Relaxed crystal structures

LaPd2Pt3 (P6/mmm), relaxed in revTPSS:
{"group": "P6/mmm", "cell": {"a": 5.34, "c": 4.406}, "sites": [["La", "1a", 0, 0, 0], ["Pd", "2c", "1/3", "2/3", 0], ["Pt", "3g", 0.5, 0, 0.5]]}
